Relaxed structures from a DFT study of these cases:
- MoCl5 adsorbed on a full inhibitor layer of (tert-butyl)(dimethylamino)dimethylsilane (bound by SiMe2(tBu)(NMe2) + H* → SiC6H15* + C2H7N; 2.1 per nm²) on amorphous SiO2 with 4.1 OH per nm²
- the reaction O-H* + MoCl5 → O-MoCl4* + HCl at a full inhibitor layer of (tert-butyl)(dimethylamino)dimethylsilane (bound by SiMe2(tBu)(NMe2) + H* → SiC6H15* + C2H7N; 2.1 per nm²) on amorphous SiO2 with 4.1 OH per nm²
- the reaction O-[C6H15Si]* + MoCl5 → O-MoCl4* + [C6H15Si]Cl at a full inhibitor layer of (tert-butyl)(dimethylamino)dimethylsilane (bound by SiMe2(tBu)(NMe2) + H* → SiC6H15* + C2H7N; 2.1 per nm²) on amorphous SiO2 with 4.1 OH per nm²
- MoCl5 adsorbed on a full inhibitor layer of (tert-butyl)(dimethylamino)dimethylsilane (bound by SiMe2(tBu)(NMe2) + H* → SiC6H15* + C2H7N; 2.1 per nm²), less one molecule per cell, on amorphous SiO2 with 4.1 OH per nm²
- the reaction O-H* + MoCl5 → O-MoCl4* + HCl at a full inhibitor layer of (tert-butyl)(dimethylamino)dimethylsilane (bound by SiMe2(tBu)(NMe2) + H* → SiC6H15* + C2H7N; 2.1 per nm²), less one molecule per cell, on amorphous SiO2 with 4.1 OH per nm²
- the reaction O-[C6H15Si]* + MoCl5 → O-MoCl4* + [C6H15Si]Cl at a full inhibitor layer of (tert-butyl)(dimethylamino)dimethylsilane (bound by SiMe2(tBu)(NMe2) + H* → SiC6H15* + C2H7N; 2.1 per nm²), less one molecule per cell, on amorphous SiO2 with 4.1 OH per nm²

They can include metastable forms and reference structures, such as a clean host or a free molecule. Learned potentials proposed many of the starting structures, and made any amorphous part.

A slab (C12Cl4H39MoO60Si31, net moment 1 μB), relaxed in r2SCAN+rVV10 with the first 34 atoms held:
147
Lattice="12.0481 0 0 -0.1842 12.0409 0 0 0 27.5" pbc="T T F"
H 6.495 8.504 6
H 1.397 2.37 6.221
H 5.891 4.253 6.189
H 11.44 11.547 6.235
O 0.269 11.591 6.618
O 0.771 2.226 6.933
O 8.161 3.645 7.092
H 10.633 4.226 7.212
Si 6.606 3.958 7.436
Si 6.571 8.685 7.449
Si 0.771 0.764 7.654
O 7.192 10.182 7.743
H 2.94 4.14 7.884
Si 9.444 3.98 8.027
O 5.941 2.668 8.148
O 7.549 7.546 8.092
O 5.076 8.57 8.086
O 2.237 0.405 8.21
O 6.488 5.182 8.481
O 9.145 0.083 8.704
O 11.695 0.874 8.784
O 9.067 5.368 8.81
O 3.884 10.753 8.875
O 9.703 2.679 8.951
Si 7.654 6.183 8.968
Si 7.948 10.878 9
Si 3.326 0.06 9.347
Si 10.2 1.178 9.301
Si 4.285 9.267 9.312
O 8.806 9.659 9.647
O 2.968 8.441 9.835
O 6.863 11.426 10.101
O 5.329 9.28 10.562
O 2.308 11.819 10.685
Si 3.008 4.297 9.334
O 3.006 5.894 9.467
O 4.476 1.163 9.664
Si 5.369 2.517 9.671
O 4.378 3.743 9.99
O 1.794 3.613 10.168
O 7.316 6.455 10.522
Si 2.848 7.023 10.581
O 6.545 2.639 10.801
O 10.34 1.09 10.909
Si 9.205 9.481 11.209
O 1.41 6.782 11.304
O 10.69 10.028 11.437
O 11.748 3.237 11.609
O 4.136 7.03 11.581
Si 1.315 3.315 11.691
O 9.012 7.975 11.734
Si 7.098 11.482 11.699
O 9.064 3.146 11.842
Si 4.966 8.401 11.915
Si 10.472 2.316 11.977
Si 7.605 2.439 12.021
Si 7.666 7.085 11.96
Si 2.025 0.309 12.135
O 7.921 0.858 12.063
O 8.187 10.367 12.103
O 2.016 1.94 12.22
O 0.325 11.869 12.337
O 6.41 7.984 12.509
O 1.711 4.576 12.668
Si 11.444 10.624 12.735
O 5.841 11.258 12.687
Si 1.188 6.116 12.774
O 3.957 9.251 12.848
O 7.973 5.979 13.081
O 0.339 9.388 13.189
O 2.77 11.639 13.261
O 11.721 6.095 13.402
O 10.765 1.768 13.466
O 7.082 2.777 13.521
O 1.932 7.2 13.74
O 10.359 11.198 13.813
Si 3.367 10.289 13.945
Si 1.164 8.538 14.294
H 7.933 10.204 14.275
Si 5.948 11.217 14.335
Si 10.284 0.632 14.519
Si 8.285 6.144 14.677
O 8.727 0.992 14.785
Si 7.343 1.827 14.835
Si 11.217 6.68 14.839
O 9.669 7.016 14.798
O 7.126 10.207 14.805
O 6.207 0.687 14.858
O 2.267 9.544 14.875
O 4.568 10.662 14.936
H 4.537 3.479 14.986
H 6.923 7.858 15.216
O 8.66 4.744 15.344
O 0.009 7.993 15.291
O 7.092 6.932 15.427
H 5.163 4.994 15.654
H 8.031 4.12 15.75
O 11.052 0.633 15.912
C 4.701 4.037 15.913
H 9.595 9.873 15.876
O 11.607 5.591 16.049
O 7.171 2.705 16.178
H 3.724 4.249 16.347
H 4.38 1.008 16.679
H 7.973 11.799 16.803
Cl 2.402 6.572 16.923
C 9.667 9.595 16.93
H 0.696 10.378 16.969
Si 5.753 3.037 17.071
H 8.842 8.904 17.144
H 10.602 9.048 17.057
H 1.374 11.985 17.231
Si 11.159 0.017 17.469
C 4.924 1.431 17.525
C 0.614 11.28 17.579
Mo 0.388 5.675 17.654
H 6.456 5.928 17.693
H 7.986 5.048 17.785
C 8.217 11.448 17.805
H 5.644 0.682 17.863
C 9.607 10.804 17.865
H 7.455 10.71 18.085
Cl 1.593 3.845 18.225
H 4.21 1.595 18.336
C 7.046 5.244 18.305
H 10.052 1.991 18.428
H 8.316 0.251 18.493
H 11.796 2.158 18.517
C 10.978 1.449 18.626
C 6.286 3.955 18.63
H 0.866 11.004 18.605
H 8.084 2.755 18.936
Cl 10.693 4.866 18.913
H 4.37 4.992 18.865
Cl 0.229 7.546 18.916
H 7.301 5.764 19.236
C 9.838 10.313 19.305
C 5.028 4.325 19.429
H 10.839 9.901 19.448
C 7.179 3.042 19.478
H 9.124 9.516 19.538
H 10.96 1.124 19.669
H 4.447 3.448 19.725
H 6.662 2.129 19.784
H 9.691 11.111 20.036
H 5.32 4.849 20.346
H 7.495 3.566 20.387

A slab (C12H40O60Si31), relaxed in r2SCAN+rVV10 with the first 34 atoms held:
143
Lattice="12.0481 0 0 -0.1842 12.0409 0 0 0 27.5" pbc="T T F"
H 6.495 8.504 6
H 1.397 2.37 6.221
H 5.891 4.253 6.189
H 11.44 11.547 6.235
O 0.269 11.591 6.618
O 0.771 2.226 6.933
O 8.161 3.645 7.092
H 10.633 4.226 7.212
Si 6.606 3.958 7.436
Si 6.571 8.685 7.449
Si 0.771 0.764 7.654
O 7.192 10.182 7.743
H 2.94 4.14 7.884
Si 9.444 3.98 8.027
O 5.941 2.668 8.148
O 7.549 7.546 8.092
O 5.076 8.57 8.086
O 2.237 0.405 8.21
O 6.488 5.182 8.481
O 9.145 0.083 8.704
O 11.695 0.874 8.784
O 9.067 5.368 8.81
O 3.884 10.753 8.875
O 9.703 2.679 8.951
Si 7.654 6.183 8.968
Si 7.948 10.878 9
Si 3.326 0.06 9.347
Si 10.2 1.178 9.301
Si 4.285 9.267 9.312
O 8.806 9.659 9.647
O 2.968 8.441 9.835
O 6.863 11.426 10.101
O 5.329 9.28 10.562
O 2.308 11.819 10.685
Si 3.019 4.297 9.33
O 3.022 5.893 9.452
O 4.47 1.163 9.659
Si 5.363 2.513 9.665
O 4.389 3.748 9.99
O 1.814 3.594 10.156
O 7.314 6.43 10.53
Si 2.851 7.017 10.569
O 6.532 2.605 10.798
O 10.336 1.095 10.904
Si 9.201 9.473 11.216
O 1.406 6.775 11.266
O 11.733 3.273 11.534
O 10.674 10.017 11.52
O 4.137 7.025 11.573
Si 1.301 3.316 11.671
O 9.002 7.961 11.714
Si 7.102 11.481 11.701
O 9.034 3.176 11.767
Si 10.453 2.37 11.911
Si 4.962 8.396 11.91
Si 7.605 2.432 12
Si 7.658 7.08 11.962
Si 2.006 0.284 12.142
O 7.938 0.852 12.088
O 8.174 10.355 12.105
O 1.957 1.919 12.219
O 0.325 11.805 12.387
O 6.407 7.988 12.5
O 1.696 4.577 12.644
Si 1.171 6.126 12.743
O 5.846 11.268 12.694
O 3.965 9.25 12.847
Si 11.392 10.618 12.841
O 7.95 6.017 13.132
O 11.716 6.151 13.348
O 2.763 11.621 13.27
O 10.716 1.862 13.407
O 0.185 9.365 13.42
O 7.1 2.788 13.501
O 1.953 7.204 13.691
O 10.308 11.295 13.872
Si 3.363 10.268 13.953
H 7.978 10.255 14.328
Si 5.961 11.216 14.338
Si 1.148 8.463 14.371
Si 10.311 0.766 14.518
H 4.856 4.312 14.606
Si 8.307 6.317 14.703
Si 7.339 1.877 14.845
O 9.722 7.117 14.752
O 7.148 10.215 14.822
O 6.27 0.679 14.871
O 8.783 1.146 14.936
Si 11.23 6.557 14.877
O 2.28 9.494 14.881
O 4.574 10.667 14.933
H 7.049 8.123 15.223
O 7.158 7.185 15.433
O 0.157 7.752 15.436
O 8.592 4.93 15.478
C 4.845 4.655 15.644
H 7.913 4.279 15.732
H 5.396 5.596 15.694
O 11.262 0.904 15.778
H 3.97 1.652 15.853
H 3.804 4.866 15.905
O 11.349 5.299 15.878
H 10.519 4.808 15.97
O 7.012 2.833 16.109
H 2.007 0.134 16.462
H 9.337 10.791 16.512
C 4.342 1.909 16.847
Si 5.528 3.342 16.771
H 0.993 10.685 16.909
H 10.696 9.844 17.135
C 1.158 11.723 17.202
Si 11.801 0.64 17.323
H 4.784 1.01 17.278
C 9.859 10.487 17.423
H 3.481 2.189 17.461
H 0.758 2.884 17.466
H 8.836 0.954 17.637
H 6.968 5.783 17.8
H 9.156 9.872 17.997
C 0.044 2.32 18.07
H 11.172 2.908 18.111
H 8.035 4.423 18.173
H 1.691 11.715 18.156
C 10.302 11.696 18.257
H 4.474 5.629 18.405
C 5.918 3.986 18.497
C 7.12 4.937 18.475
C 9.267 0.536 18.551
H 3.789 4.121 19.027
C 4.687 4.746 19.012
H 8.301 11.986 19.043
H 7.065 2.217 19.075
H 0.441 2.25 19.085
H 9.517 1.367 19.215
C 6.221 2.811 19.434
H 11.729 10.508 19.418
H 5.362 2.145 19.544
H 7.287 5.342 19.479
C 10.9 11.201 19.581
H 4.864 5.086 20.038
H 10.137 10.67 20.162
H 11.265 12.026 20.2
H 6.481 3.184 20.431

A slab (C12Cl5H40MoO60Si31, net moment 1 μB), relaxed in r2SCAN+rVV10 with the first 34 atoms held:
149
Lattice="12.0481 0 0 -0.1842 12.0409 0 0 0 27.5" pbc="T T F"
H 6.495 8.504 6
H 1.397 2.37 6.221
H 5.891 4.253 6.189
H 11.44 11.547 6.235
O 0.269 11.591 6.618
O 0.771 2.226 6.933
O 8.161 3.645 7.092
H 10.633 4.226 7.212
Si 6.606 3.958 7.436
Si 6.571 8.685 7.449
Si 0.771 0.764 7.654
O 7.192 10.182 7.743
H 2.94 4.14 7.884
Si 9.444 3.98 8.027
O 5.941 2.668 8.148
O 7.549 7.546 8.092
O 5.076 8.57 8.086
O 2.237 0.405 8.21
O 6.488 5.182 8.481
O 9.145 0.083 8.704
O 11.695 0.874 8.784
O 9.067 5.368 8.81
O 3.884 10.753 8.875
O 9.703 2.679 8.951
Si 7.654 6.183 8.968
Si 7.948 10.878 9
Si 3.326 0.06 9.347
Si 10.2 1.178 9.301
Si 4.285 9.267 9.312
O 8.806 9.659 9.647
O 2.968 8.441 9.835
O 6.863 11.426 10.101
O 5.329 9.28 10.562
O 2.308 11.819 10.685
Si 3.005 4.291 9.327
O 3.006 5.888 9.435
O 4.472 1.164 9.662
Si 5.359 2.519 9.664
O 4.376 3.747 9.988
O 1.801 3.583 10.155
O 7.326 6.438 10.526
Si 2.858 7.01 10.556
O 6.528 2.64 10.796
O 10.327 1.094 10.91
Si 9.209 9.496 11.218
O 1.414 6.766 11.258
O 4.157 7.002 11.544
O 10.676 10.057 11.531
O 11.734 3.249 11.566
Si 1.304 3.296 11.675
O 9.023 7.98 11.713
Si 7.089 11.479 11.706
O 9.029 3.167 11.807
Si 10.444 2.352 11.939
Si 4.98 8.373 11.899
Si 7.58 2.452 12.014
Si 7.688 7.086 11.953
O 7.888 0.869 12.087
O 8.187 10.378 12.105
Si 2.032 0.27 12.151
O 1.97 1.906 12.225
O 0.363 11.78 12.447
O 6.424 7.972 12.495
O 1.709 4.561 12.639
Si 1.18 6.108 12.728
O 5.849 11.231 12.711
O 3.974 9.19 12.855
Si 11.395 10.613 12.871
O 8.01 6.005 13.094
O 2.838 11.588 13.214
O 11.723 6.126 13.331
O 10.711 1.841 13.439
O 0.136 9.317 13.435
O 7.048 2.815 13.511
O 1.961 7.188 13.676
Si 3.382 10.235 13.936
O 10.345 11.291 13.937
Si 1.141 8.436 14.36
Si 5.942 11.223 14.361
H 8.033 10.421 14.522
Si 10.258 0.761 14.556
Si 8.328 6.266 14.673
O 6.151 0.715 14.838
O 8.685 1.059 14.83
Si 7.282 1.856 14.807
O 9.75 7.059 14.788
O 2.253 9.5 14.845
Si 11.258 6.504 14.872
O 7.154 10.281 14.894
O 4.578 10.607 14.942
H 1.779 1.56 15.162
H 3.746 4.339 15.238
H 1.421 11.844 15.221
O 8.496 4.791 15.31
H 7.148 8.094 15.27
O 7.186 7.137 15.404
H 4.474 7.227 15.418
O 0.194 7.685 15.442
C 1.729 0.697 15.833
O 11.007 0.978 15.936
H 10.73 4.588 15.875
H 2.148 4.758 15.877
O 11.445 5.234 15.856
O 7.041 2.673 16.205
C 3.158 4.439 16.154
H 2.688 0.611 16.347
H 8.439 4.676 16.272
H 11.413 10.074 16.269
C 4.191 7.344 16.465
H 3.274 7.935 16.516
H 3.086 3.459 16.627
Si 0.262 0.834 16.961
H 4.975 7.909 16.969
H 10.004 10.667 17.151
Si 3.906 5.705 17.281
C 11.028 10.301 17.266
H 0.478 3.251 17.374
H 1.711 10.338 17.356
Cl 5.932 5.057 17.724
H 10.987 9.355 17.818
Cl 4.772 1.629 17.932
C 0.355 2.364 18.001
Mo 6.89 2.552 18.039
H 1.463 7.134 18.034
C -0.142 11.312 18.013
H 1.065 5.415 18.108
Cl 7.859 0.53 18.224
Cl 8.977 3.7 18.196
C 1.235 10.683 18.277
H 11.512 2.503 18.614
C 1.573 6.226 18.633
H 1.217 2.301 18.669
H 1.923 11.382 18.764
C 3.045 5.896 18.941
H 1.125 9.817 18.942
H 10.472 0.108 19.232
H 2.734 3.749 19.219
H 3.586 8.003 19.199
C 11.25 11.649 19.358
H 1.039 6.391 19.575
C 3.671 7.052 19.73
C 3.122 4.61 19.766
H 4.727 6.874 19.946
H 11.074 10.729 19.928
H 0.022 0.255 19.967
H 4.147 4.383 20.063
Cl 6.601 3.012 20.255
H 2.525 4.72 20.678
H 3.151 7.163 20.688

A slab (C6Cl4H25MoO60Si30, net moment 1 μB), relaxed in r2SCAN+rVV10 with the first 34 atoms held:
126
Lattice="12.0481 0 0 -0.1842 12.0409 0 0 0 27.5" pbc="T T F"
H 6.495 8.504 6
H 1.397 2.37 6.221
H 5.891 4.253 6.189
H 11.44 11.547 6.235
O 0.269 11.591 6.618
O 0.771 2.226 6.933
O 8.161 3.645 7.092
H 10.633 4.226 7.212
Si 6.606 3.958 7.436
Si 6.571 8.685 7.449
Si 0.771 0.764 7.654
O 7.192 10.182 7.743
H 2.94 4.14 7.884
Si 9.444 3.98 8.027
O 5.941 2.668 8.148
O 7.549 7.546 8.092
O 5.076 8.57 8.086
O 2.237 0.405 8.21
O 6.488 5.182 8.481
O 9.145 0.083 8.704
O 11.695 0.874 8.784
O 9.067 5.368 8.81
O 3.884 10.753 8.875
O 9.703 2.679 8.951
Si 7.654 6.183 8.968
Si 7.948 10.878 9
Si 3.326 0.06 9.347
Si 10.2 1.178 9.301
Si 4.285 9.267 9.312
O 8.806 9.659 9.647
O 2.968 8.441 9.835
O 6.863 11.426 10.101
O 5.329 9.28 10.562
O 2.308 11.819 10.685
Si 3.009 4.295 9.329
O 3.005 5.891 9.446
O 4.473 1.165 9.663
Si 5.361 2.52 9.669
O 4.383 3.752 9.986
O 1.809 3.584 10.158
O 7.319 6.422 10.531
Si 2.851 7.015 10.566
O 6.521 2.638 10.82
O 10.32 1.078 10.906
Si 9.206 9.477 11.215
O 1.411 6.776 11.271
O 11.732 3.239 11.542
O 10.687 10.005 11.512
O 4.148 7.013 11.556
Si 1.299 3.3 11.673
O 9.001 7.964 11.709
Si 7.096 11.477 11.703
O 9.042 3.166 11.78
Si 10.451 2.341 11.924
Si 4.964 8.387 11.903
Si 7.601 2.451 12.014
Si 7.659 7.084 11.959
Si 2.013 0.273 12.145
O 7.894 0.866 12.095
O 8.197 10.379 12.103
O 1.963 1.909 12.226
O 0.332 11.793 12.386
O 6.413 8.002 12.485
O 1.675 4.565 12.644
Si 1.159 6.116 12.739
O 5.845 11.243 12.7
O 3.959 9.221 12.847
Si 11.427 10.579 12.83
O 7.93 6.034 13.147
O 11.689 6.165 13.309
O 2.77 11.588 13.253
O 10.714 1.817 13.418
O 0.231 9.323 13.374
O 7.155 2.81 13.549
O 1.954 7.163 13.708
O 10.375 11.233 13.906
Si 3.359 10.238 13.95
Si 5.936 11.227 14.347
Si 1.153 8.429 14.374
Si 10.337 0.702 14.524
H 8.02 10.399 14.49
Si 8.222 6.448 14.708
O 9.676 7.185 14.703
O 6.198 0.72 14.833
O 8.763 0.967 14.849
Si 7.386 1.793 14.796
Si 11.166 6.577 14.822
O 2.279 9.469 14.885
O 7.14 10.267 14.865
O 4.564 10.647 14.935
H 1.861 1.858 15.165
H 7.046 8.332 15.201
O 7.092 7.378 15.366
O 0.124 7.73 15.411
O 8.351 5.08 15.577
H 2.255 0.222 15.712
O 11.197 5.284 15.786
O 11.168 0.89 15.854
C 1.94 1.212 16.044
H 10.324 4.911 15.976
O 7.232 2.634 16.216
H 7.751 5.018 16.337
H 2.737 1.614 16.673
H 0.912 10.299 16.782
H 11.189 10.346 16.794
Si 0.326 1.151 16.97
H 0.165 3.613 17.146
C 0.035 10.425 17.42
C -0.002 2.769 17.817
Cl 7.213 0.187 17.947
Mo 6.819 2.462 17.969
Cl 6.381 4.759 18.115
H 0.02 9.582 18.119
H 11.02 2.828 18.188
C 0.083 11.752 18.183
H 2.253 11.65 18.465
H 9.966 11.898 18.482
Cl 4.733 2.07 18.702
H 0.664 2.891 18.676
C 1.344 11.784 19.058
C 10.887 11.873 19.071
Cl 8.421 2.71 19.521
H 1.621 0.683 19.611
H 11.099 0.734 19.688
H 10.822 11.013 19.746
H 1.31 10.975 19.795
